Relaxed structures from a DFT study of RuCp2 adsorbed on fluorinated monoclinic ZrO2(-111), with 18.0 F per nm²

They can include metastable forms and reference structures, such as a clean host or a free molecule. Learned potentials proposed many of the starting structures, and made any amorphous part.

A slab (C10F48H10O48RuZr36), relaxed in r2SCAN+rVV10 with the first 48 atoms held:
153
Lattice="11.9703 0 0 -4.9808 11.1149 0 0 0 32" pbc="T T F"
F 9.416 1.998 5.005
F 3.769 5.708 5.004
F -1.879 9.416 5
F 6.556 1.361 5.582
F 0.907 5.067 5.582
F 7.224 8.771 5.582
F 2.499 2.95 5.812
F 8.819 6.657 5.812
F 3.168 10.36 5.813
F -0.054 2.424 5.918
F 6.268 6.127 5.92
F 0.618 9.832 5.919
F 1.662 0.015 6.116
F 7.983 3.722 6.116
F 2.332 7.427 6.116
F 10.669 0.321 6.457
F 5.018 4.027 6.457
F -0.633 7.733 6.457
Zr 9.733 2.516 6.792
Zr 4.082 6.221 6.792
Zr -1.568 9.925 6.79
O 4.276 0.652 6.855
O -1.375 4.358 6.854
O 4.945 8.062 6.856
Zr 6.382 0.217 7.083
Zr 0.731 3.923 7.081
Zr 7.05 7.628 7.082
Zr 3.832 2.529 7.253
Zr -1.818 6.235 7.253
Zr 4.502 9.94 7.253
F 8.421 0.907 7.529
F 2.77 4.612 7.528
F -2.88 8.319 7.529
Zr 0.495 0.382 7.725
Zr 6.815 4.087 7.724
Zr 1.165 7.793 7.724
F 1.828 2.098 7.913
F 8.149 5.802 7.914
F 2.499 9.507 7.915
O 5.924 2.207 7.965
O 0.273 5.912 7.965
O 6.593 9.617 7.966
O -0.662 2.122 8.224
O 5.658 5.827 8.225
O 0.008 9.533 8.225
O 8.57 3.279 8.473
O 2.92 6.984 8.473
O -2.73 10.69 8.473
O 3.848 2.908 9.201
O -1.788 6.682 9.186
O 4.497 10.385 9.209
O 6.639 0.213 9.531
O 1.031 3.957 9.504
O 7.281 7.658 9.502
O 0.218 0.308 9.838
O 6.542 3.997 9.843
O 0.905 7.685 9.813
Zr 5.593 1.992 10.126
Zr -0.089 5.719 10.131
Zr 6.155 9.46 10.147
O -1.396 4.171 10.224
Zr -0.286 2.376 10.325
O 4.884 7.877 10.35
Zr 0.352 9.698 10.345
Zr 6.03 6.076 10.368
O 4.297 0.404 10.507
Zr 8.613 3.547 10.536
O -1.647 9.153 10.524
Zr -2.702 10.988 10.534
O 9.74 1.743 10.576
O 4.069 5.455 10.593
Zr 2.939 7.257 10.563
Zr 2.784 3.869 10.726
Zr -2.906 7.565 10.676
Zr 8.43 0.172 10.815
O 1.791 1.935 11.019
O 8.095 5.64 11.016
O 2.418 9.36 11.089
O -4.046 9.397 11.322
O 7.354 1.964 11.354
O 1.658 5.679 11.398
O 4.51 2.922 11.626
O -1.146 6.625 11.665
O 5.127 10.347 11.744
O -0.215 2.745 12.387
O 6.181 6.503 12.433
O 0.261 8.881 12.374
O 9.09 3.915 12.565
O 2.312 0.038 12.651
O 3.207 7.385 12.749
O -3.155 7.531 12.823
O 2.473 3.656 12.868
F 6.552 3.862 12.958
O 2.98 11.08 12.989
Zr 1.472 1.836 13.159
Zr 7.949 5.57 13.157
Zr 2.081 9.152 13.223
F -0.01 0.184 13.308
F 5.657 1.318 13.307
Zr -3.642 9.509 13.437
Zr -0.954 7.49 13.47
Zr 4.527 3.178 13.582
F 0.083 5.126 13.601
F 6.26 8.89 13.63
Zr 2.232 5.582 13.73
Zr 7.568 2.016 13.845
Zr 4.983 10.835 13.798
O 9.655 1.695 13.886
O 4.292 5.133 13.863
Zr -1.39 3.544 14.039
Zr 5.029 7.072 14.191
F 1.034 7.304 14.159
O -1.76 9.173 14.171
F -2.174 5.753 14.252
F 3.921 9.131 14.425
F 3.181 1.897 14.501
F 0.348 2.338 14.778
F 8.348 3.722 14.818
F 6.774 5.92 14.782
F 1.219 9.776 14.839
F 5.885 2.918 15.097
F 3.192 6.816 15.198
F -3.415 10.63 15.248
F 1.959 4.562 15.339
F 8.101 8.254 15.288
F 7.627 0.971 15.442
H 4.41 0.004 15.504
F 5.724 10.746 15.576
F -0.932 7.557 15.75
F -1.247 3.882 15.91
F 5.492 7.682 15.936
Zr -2.271 9.049 16.255
C 4.528 0.099 16.576
H 4.295 2.296 16.889
H 0.632 1.27 16.96
C 4.523 1.326 17.296
H 0.146 9.136 17.255
H 7.437 9.737 17.333
C -0.1 10.166 17.502
F -2.731 7.837 17.654
C 0.949 0.736 17.843
C -4.049 10.431 18.015
Ru 3.016 0.02 18.184
C 4.893 1.049 18.642
C 0.111 10.761 18.782
C 1.455 1.3 19.042
H 1.621 2.353 19.216
C -3.56 10.123 19.326
H 4.967 1.779 19.434
H -3.455 9.132 19.738
H 0.4 10.238 19.68
C 1.746 0.238 19.957
H 2.166 0.351 20.944

A slab (C10F48H10O48RuZr36), relaxed in r2SCAN+rVV10 with the first 48 atoms held:
153
Lattice="11.9703 0 0 -4.9808 11.1149 0 0 0 32" pbc="T T F"
F 9.416 1.998 5.005
F 3.769 5.708 5.004
F -1.879 9.416 5
F 6.556 1.361 5.582
F 0.907 5.067 5.582
F 7.224 8.771 5.582
F 2.499 2.95 5.812
F 8.819 6.657 5.812
F 3.168 10.36 5.813
F -0.054 2.424 5.918
F 6.268 6.127 5.92
F 0.618 9.832 5.919
F 1.662 0.015 6.116
F 7.983 3.722 6.116
F 2.332 7.427 6.116
F 10.669 0.321 6.457
F 5.018 4.027 6.457
F -0.633 7.733 6.457
Zr 9.733 2.516 6.792
Zr 4.082 6.221 6.792
Zr -1.568 9.925 6.79
O 4.276 0.652 6.855
O -1.375 4.358 6.854
O 4.945 8.062 6.856
Zr 6.382 0.217 7.083
Zr 0.731 3.923 7.081
Zr 7.05 7.628 7.082
Zr 3.832 2.529 7.253
Zr -1.818 6.235 7.253
Zr 4.502 9.94 7.253
F 8.421 0.907 7.529
F 2.77 4.612 7.528
F -2.88 8.319 7.529
Zr 0.495 0.382 7.725
Zr 6.815 4.087 7.724
Zr 1.165 7.793 7.724
F 1.828 2.098 7.913
F 8.149 5.802 7.914
F 2.499 9.507 7.915
O 5.924 2.207 7.965
O 0.273 5.912 7.965
O 6.593 9.617 7.966
O -0.662 2.122 8.224
O 5.658 5.827 8.225
O 0.008 9.533 8.225
O 8.57 3.279 8.473
O 2.92 6.984 8.473
O -2.73 10.69 8.473
O 3.849 2.962 9.203
O -1.796 6.673 9.195
O 4.52 10.371 9.204
O 6.66 0.247 9.529
O 1.008 3.949 9.522
O 7.325 7.65 9.511
O 0.222 0.289 9.841
O 6.547 3.99 9.841
O 0.893 7.7 9.84
Zr 5.541 2.03 10.146
Zr -0.089 5.725 10.125
Zr 6.23 9.428 10.131
O 4.248 0.462 10.31
Zr -0.283 2.364 10.337
O -1.404 4.168 10.298
Zr 6.032 6.064 10.328
O 4.926 7.87 10.315
Zr 0.39 9.779 10.349
Zr 8.614 3.541 10.531
O 4.063 5.446 10.544
Zr 2.954 7.249 10.542
Zr -2.693 10.95 10.546
O 9.716 1.732 10.566
O -1.571 9.146 10.58
Zr -2.877 7.586 10.742
Zr 8.425 0.159 10.755
Zr 2.785 3.883 10.767
O 1.781 1.906 11.031
O 8.097 5.611 11.03
O 2.445 9.316 11.043
O 7.318 1.956 11.396
O 1.667 5.668 11.381
O -3.976 9.366 11.361
O 4.495 2.954 11.701
O -1.185 6.625 11.674
O 5.149 10.328 11.7
O -0.254 2.651 12.394
O 6.041 6.261 12.399
O 0.448 10.095 12.418
O 3.334 7.494 12.637
O 2.654 0.079 12.662
O 8.959 3.771 12.655
F 0.177 0.116 12.936
O 2.382 3.698 12.912
O -3.257 7.392 12.893
F 0.814 7.538 12.945
O 3.087 11.078 12.923
Zr 1.499 1.823 13.132
Zr 7.814 5.519 13.135
F 6.491 3.766 13.162
Zr 2.177 9.214 13.17
F 6.25 8.645 13.338
F -0.119 4.992 13.353
F 5.543 1.371 13.47
Zr -1.183 7.07 13.618
Zr 7.677 1.964 13.671
Zr 4.435 3.393 13.707
Zr 5.199 10.759 13.651
Zr 1.918 5.712 13.778
Zr -3.676 9.386 13.786
O 9.742 1.537 13.922
O 3.993 5.304 14.01
O -1.566 8.964 13.965
Zr -1.409 3.395 14.116
Zr 4.899 7.1 14.088
Zr -0.736 10.824 14.121
F 3.241 1.855 14.435
F -2.37 5.563 14.42
F 4.013 9.246 14.412
F 0.33 2.185 14.752
F 6.688 5.965 14.755
F 1.025 9.626 14.779
F 2.633 7.275 14.909
F 8.429 3.404 14.974
F 6.627 10.288 15.005
F -2.862 10.836 14.994
F 0.15 6.659 15.059
F 7.332 0.972 15.254
F 5.444 3.167 15.333
F 1.761 4.561 15.284
F 8.189 8.212 15.284
F 4.542 0.178 15.924
F -1.063 3.938 15.892
F 5.104 7.485 15.927
H 9.237 1.88 16.706
H 3.434 10.423 16.843
C 9.833 1.044 17.035
C 4.414 10.789 17.11
C 11.164 1.109 17.555
H -0.201 2 17.622
C 5.474 10.024 17.696
H 5.46 8.961 17.872
C 6.563 10.908 17.959
H -4.454 10.627 18.381
Ru 9.801 0.425 19.111
H 7.941 2.528 19.91
H 2.093 11.096 20.049
C 8.495 1.692 20.307
C 8.035 0.341 20.382
C 9.816 1.738 20.846
H 10.436 2.617 20.931
C 4.091 10.667 20.967
H 4.049 9.607 21.16
C 10.174 0.415 21.253
H 11.11 0.121 21.702

A slab (C10F48H10O48RuZr36), relaxed in r2SCAN+rVV10 with the first 48 atoms held:
153
Lattice="11.9703 0 0 -4.9808 11.1149 0 0 0 32" pbc="T T F"
F 9.416 1.998 5.005
F 3.769 5.708 5.004
F -1.879 9.416 5
F 6.556 1.361 5.582
F 0.907 5.067 5.582
F 7.224 8.771 5.582
F 2.499 2.95 5.812
F 8.819 6.657 5.812
F 3.168 10.36 5.813
F -0.054 2.424 5.918
F 6.268 6.127 5.92
F 0.618 9.832 5.919
F 1.662 0.015 6.116
F 7.983 3.722 6.116
F 2.332 7.427 6.116
F 10.669 0.321 6.457
F 5.018 4.027 6.457
F -0.633 7.733 6.457
Zr 9.733 2.516 6.792
Zr 4.082 6.221 6.792
Zr -1.568 9.925 6.79
O 4.276 0.652 6.855
O -1.375 4.358 6.854
O 4.945 8.062 6.856
Zr 6.382 0.217 7.083
Zr 0.731 3.923 7.081
Zr 7.05 7.628 7.082
Zr 3.832 2.529 7.253
Zr -1.818 6.235 7.253
Zr 4.502 9.94 7.253
F 8.421 0.907 7.529
F 2.77 4.612 7.528
F -2.88 8.319 7.529
Zr 0.495 0.382 7.725
Zr 6.815 4.087 7.724
Zr 1.165 7.793 7.724
F 1.828 2.098 7.913
F 8.149 5.802 7.914
F 2.499 9.507 7.915
O 5.924 2.207 7.965
O 0.273 5.912 7.965
O 6.593 9.617 7.966
O -0.662 2.122 8.224
O 5.658 5.827 8.225
O 0.008 9.533 8.225
O 8.57 3.279 8.473
O 2.92 6.984 8.473
O -2.73 10.69 8.473
O 3.851 2.963 9.205
O -1.798 6.667 9.198
O 4.522 10.378 9.196
O 6.653 0.246 9.512
O 1.01 3.947 9.523
O 7.325 7.651 9.511
O 0.223 0.289 9.839
O 6.543 3.994 9.84
O 0.894 7.695 9.84
Zr 5.555 2.022 10.133
Zr -0.093 5.725 10.128
Zr 6.226 9.43 10.125
O 4.252 0.462 10.316
Zr -0.281 2.363 10.341
O -1.397 4.167 10.313
Zr 6.036 6.067 10.336
O 4.919 7.871 10.301
Zr 0.384 9.773 10.332
Zr 8.607 3.541 10.544
Zr 2.959 7.246 10.541
Zr -2.696 10.949 10.542
O 9.723 1.738 10.566
O 4.071 5.44 10.567
O -1.583 9.145 10.556
Zr 8.421 0.18 10.745
Zr -2.881 7.589 10.748
Zr 2.774 3.876 10.764
O 1.781 1.902 11.039
O 8.101 5.613 11.033
O 2.446 9.321 11.024
O 7.322 1.961 11.367
O 1.674 5.66 11.382
O -3.984 9.367 11.366
O 4.474 2.928 11.706
O -1.171 6.646 11.68
O 5.143 10.34 11.679
O -0.248 2.621 12.409
O 6.074 6.349 12.4
O 0.405 10.01 12.401
O 2.659 0.064 12.654
O 8.985 3.789 12.66
O 3.338 7.509 12.652
O 2.395 3.677 12.917
F 6.496 3.825 12.942
O -3.249 7.403 12.901
O 3.069 11.104 12.894
F 0.171 0.097 12.967
F 0.854 7.505 12.976
Zr 7.832 5.528 13.142
Zr 2.18 9.234 13.135
Zr 1.511 1.807 13.152
F 5.566 1.25 13.345
F -0.109 4.992 13.351
F 6.218 8.695 13.358
Zr -1.159 7.076 13.628
Zr 5.156 10.772 13.625
Zr 4.51 3.364 13.656
Zr 7.605 1.977 13.794
Zr 1.948 5.675 13.763
Zr -3.709 9.39 13.792
O 4.05 5.251 13.942
O 9.715 1.542 14.002
O -1.607 8.956 14.026
Zr -1.409 3.388 14.106
Zr 4.907 7.092 14.094
Zr -0.744 10.791 14.091
F 3.324 1.842 14.413
F -2.355 5.587 14.431
F 3.959 9.284 14.431
F 0.35 2.181 14.766
F 6.656 5.88 14.751
F 1.023 9.597 14.753
F 5.939 2.897 15.009
F 8.43 3.451 14.981
F 2.76 7.134 14.973
F -2.935 10.891 14.961
F 0.165 6.667 15.073
F 6.492 10.356 15.07
F 7.473 0.8 15.284
F 1.732 4.545 15.27
F 8.091 8.237 15.291
F 4.527 0.134 15.903
F -1.079 3.905 15.893
F 5.245 7.629 15.877
H 3.595 5.554 16.767
H 2.842 2.962 16.968
C 4.221 4.736 17.088
C 3.819 3.359 17.202
C 5.57 4.842 17.554
H 6.155 5.748 17.584
C 4.92 2.628 17.751
H 4.94 1.567 17.939
C 5.998 3.541 17.958
H 6.973 3.289 18.344
Ru 4.292 4.148 19.174
H 2.404 6.205 20.029
H 1.627 3.634 20.251
C 3.003 5.393 20.411
C 2.591 4.03 20.529
C 4.346 5.492 20.885
H 4.94 6.391 20.926
C 3.68 3.286 21.077
H 3.682 2.228 21.29
C 4.765 4.189 21.296
H 5.73 3.933 21.704

A slab (C10F48H10O48RuZr36), relaxed in r2SCAN+rVV10 with the first 48 atoms held:
153
Lattice="11.9703 0 0 -4.9808 11.1149 0 0 0 32" pbc="T T F"
F 9.416 1.998 5.005
F 3.769 5.708 5.004
F -1.879 9.416 5
F 6.556 1.361 5.582
F 0.907 5.067 5.582
F 7.224 8.771 5.582
F 2.499 2.95 5.812
F 8.819 6.657 5.812
F 3.168 10.36 5.813
F -0.054 2.424 5.918
F 6.268 6.127 5.92
F 0.618 9.832 5.919
F 1.662 0.015 6.116
F 7.983 3.722 6.116
F 2.332 7.427 6.116
F 10.669 0.321 6.457
F 5.018 4.027 6.457
F -0.633 7.733 6.457
Zr 9.733 2.516 6.792
Zr 4.082 6.221 6.792
Zr -1.568 9.925 6.79
O 4.276 0.652 6.855
O -1.375 4.358 6.854
O 4.945 8.062 6.856
Zr 6.382 0.217 7.083
Zr 0.731 3.923 7.081
Zr 7.05 7.628 7.082
Zr 3.832 2.529 7.253
Zr -1.818 6.235 7.253
Zr 4.502 9.94 7.253
F 8.421 0.907 7.529
F 2.77 4.612 7.528
F -2.88 8.319 7.529
Zr 0.495 0.382 7.725
Zr 6.815 4.087 7.724
Zr 1.165 7.793 7.724
F 1.828 2.098 7.913
F 8.149 5.802 7.914
F 2.499 9.507 7.915
O 5.924 2.207 7.965
O 0.273 5.912 7.965
O 6.593 9.617 7.966
O -0.662 2.122 8.224
O 5.658 5.827 8.225
O 0.008 9.533 8.225
O 8.57 3.279 8.473
O 2.92 6.984 8.473
O -2.73 10.69 8.473
O 3.851 2.967 9.197
O -1.799 6.668 9.204
O 4.521 10.372 9.198
O 6.655 0.24 9.51
O 1.003 3.95 9.513
O 7.329 7.652 9.522
O 0.224 0.286 9.84
O 6.543 3.994 9.839
O 0.893 7.699 9.84
Zr 5.557 2.019 10.124
Zr -0.095 5.727 10.132
Zr 6.227 9.43 10.128
O 4.25 0.461 10.3
Zr -0.286 2.363 10.334
O -1.399 4.167 10.318
Zr 6.038 6.067 10.34
O 4.922 7.872 10.313
Zr 0.384 9.772 10.336
Zr 8.604 3.539 10.543
Zr 2.957 7.246 10.544
Zr -2.692 10.952 10.541
O 9.718 1.736 10.557
O 4.072 5.442 10.567
O -1.58 9.146 10.565
Zr 8.419 0.179 10.747
Zr 2.77 3.883 10.746
Zr -2.876 7.583 10.761
O 1.773 1.911 11.026
O 8.1 5.606 11.038
O 2.448 9.318 11.034
O 7.316 1.956 11.365
O 1.672 5.665 11.369
O -3.977 9.367 11.382
O 4.474 2.929 11.679
O -1.171 6.638 11.703
O 5.146 10.354 11.677
O -0.263 2.604 12.404
O 6.072 6.328 12.408
O 0.418 10.043 12.405
O 2.679 0.106 12.646
O 8.977 3.769 12.658
O 3.332 7.495 12.661
O 2.399 3.69 12.893
O -3.251 7.381 12.905
O 3.069 11.107 12.902
F 0.182 0.095 12.973
F 6.493 3.8 12.966
F 0.845 7.522 12.959
Zr 1.51 1.819 13.141
Zr 2.179 9.232 13.142
Zr 7.828 5.515 13.152
F -0.088 4.962 13.345
F 6.197 8.698 13.336
F 5.549 1.28 13.359
Zr 4.489 3.36 13.624
Zr 5.159 10.776 13.625
Zr -1.148 7.068 13.653
Zr 7.593 1.978 13.796
Zr 1.954 5.677 13.79
Zr -3.712 9.375 13.771
O 9.697 1.541 14.026
O 4.061 5.245 13.995
O -1.609 8.953 13.966
Zr -1.413 3.379 14.091
Zr 4.91 7.09 14.106
Zr -0.752 10.794 14.094
F 3.291 1.877 14.436
F -2.335 5.55 14.411
F 3.96 9.29 14.434
F 0.347 2.18 14.756
F 6.654 5.863 14.762
F 1.004 9.576 14.758
F 8.383 3.466 14.973
F 0.275 6.598 15.03
F 2.776 7.149 14.982
F -2.907 10.855 14.956
F 5.831 2.943 15.067
F 6.487 10.358 15.069
F 8.008 8.205 15.228
F 7.424 0.821 15.292
F 1.82 4.501 15.28
F 4.573 0.21 15.878
F -1.089 3.882 15.89
F 5.241 7.606 15.893
H -0.18 8.485 16.756
H -1.286 6.007 16.925
C -1.172 8.251 17.113
C -1.757 6.939 17.198
C -2.115 9.187 17.646
H -1.97 10.254 17.715
C -3.052 7.077 17.789
H 8.22 6.276 17.977
C -3.271 8.46 18.061
H 7.804 8.886 18.488
Ru -1.543 7.769 19.197
H 1.273 7.933 19.956
H 0.059 5.535 20.18
C 0.292 7.755 20.369
C -0.35 6.484 20.489
C -0.592 8.748 20.892
H -0.395 9.807 20.945
C -1.631 6.691 21.086
H -2.357 5.926 21.31
C -1.781 8.091 21.334
H -2.639 8.566 21.782

A slab (F48O48Zr36), relaxed in r2SCAN+rVV10 with the first 48 atoms held:
132
Lattice="11.9703 0 0 -4.9808 11.1149 0 0 0 28" pbc="T T F"
F 9.416 1.998 5.005
F 3.769 5.708 5.004
F -1.879 9.416 5
F 6.556 1.361 5.582
F 0.907 5.067 5.582
F 7.224 8.771 5.582
F 2.499 2.95 5.812
F 8.819 6.657 5.812
F 3.168 10.36 5.813
F -0.054 2.424 5.918
F 6.268 6.127 5.92
F 0.618 9.832 5.919
F 1.662 0.015 6.116
F 7.983 3.722 6.116
F 2.332 7.427 6.116
F 10.669 0.321 6.457
F 5.018 4.027 6.457
F -0.633 7.733 6.457
Zr 9.733 2.516 6.792
Zr 4.082 6.221 6.792
Zr -1.568 9.925 6.79
O 4.276 0.652 6.855
O -1.375 4.358 6.854
O 4.945 8.062 6.856
Zr 6.382 0.217 7.083
Zr 0.731 3.923 7.081
Zr 7.05 7.628 7.082
Zr 3.832 2.529 7.253
Zr -1.818 6.235 7.253
Zr 4.502 9.94 7.253
F 8.421 0.907 7.529
F 2.77 4.612 7.528
F -2.88 8.319 7.529
Zr 0.495 0.382 7.725
Zr 6.815 4.087 7.724
Zr 1.165 7.793 7.724
F 1.828 2.098 7.913
F 8.149 5.802 7.914
F 2.499 9.507 7.915
O 5.924 2.207 7.965
O 0.273 5.912 7.965
O 6.593 9.617 7.966
O -0.662 2.122 8.224
O 5.658 5.827 8.225
O 0.008 9.533 8.225
O 8.57 3.279 8.473
O 2.92 6.984 8.473
O -2.73 10.69 8.473
O 3.854 2.906 9.203
O -1.791 6.703 9.18
O 4.498 10.379 9.225
O 1.03 3.961 9.489
O 7.285 7.669 9.51
O 6.647 0.209 9.558
O 0.22 0.305 9.837
O 6.542 3.99 9.849
O 0.907 7.689 9.804
Zr 5.597 1.994 10.143
Zr -0.089 5.714 10.114
O -1.399 4.17 10.192
Zr 6.155 9.465 10.163
Zr -0.29 2.38 10.307
Zr 0.356 9.694 10.342
Zr 6.029 6.08 10.371
O 4.887 7.879 10.353
O 4.295 0.404 10.508
Zr 8.615 3.541 10.541
O -1.647 9.158 10.54
Zr -2.699 10.997 10.524
O 9.735 1.737 10.558
O 4.071 5.456 10.592
Zr 2.939 7.254 10.56
Zr 2.787 3.873 10.719
Zr -2.911 7.564 10.684
Zr 8.444 0.168 10.847
O 1.782 1.951 10.999
O 8.083 5.65 11.008
O 2.447 9.347 11.106
O -4.035 9.4 11.343
O 7.362 1.954 11.38
O 1.651 5.684 11.378
O 4.501 2.917 11.645
O -1.188 6.587 11.641
O 5.171 10.352 11.795
O 0.321 8.808 12.317
O -0.261 2.728 12.363
O 6.163 6.494 12.44
O 9.115 3.947 12.537
O 2.266 0.088 12.645
O 3.214 7.391 12.742
O 2.46 3.677 12.85
O -3.186 7.524 12.888
F 6.541 3.847 12.967
O 2.949 11.03 13.007
Zr 1.424 1.892 13.136
Zr 7.93 5.543 13.146
Zr 2.075 9.113 13.203
F 5.624 1.276 13.285
Zr -0.972 7.403 13.447
Zr -3.575 9.545 13.429
F 0.039 0.17 13.538
Zr 4.513 3.146 13.615
F 0.053 5.136 13.577
Zr 2.236 5.572 13.743
F 6.381 8.867 13.791
O 9.622 1.682 13.863
Zr 7.523 1.954 13.883
O 4.299 5.109 13.896
O -1.646 9.226 13.88
Zr 4.978 10.831 13.874
Zr -1.427 3.542 14.065
F 1.057 7.29 14.113
Zr 5.037 7.053 14.225
F -2.2 5.736 14.266
F 3.905 9.108 14.436
F 3.109 1.899 14.463
F 0.323 2.423 14.757
F 8.327 3.691 14.784
F 6.837 5.984 14.801
F 0.882 9.681 14.873
F 5.909 2.851 15.086
F 3.19 6.815 15.195
F 1.911 4.573 15.33
F 7.638 0.826 15.417
F -3.18 10.191 15.449
F -0.874 7.655 15.579
F 5.62 10.753 15.658
Zr -1.095 9.786 15.848
F -1.313 3.908 15.916
F 5.502 7.666 15.953
F 4.467 0.445 16.136
F -1.463 9.279 17.619
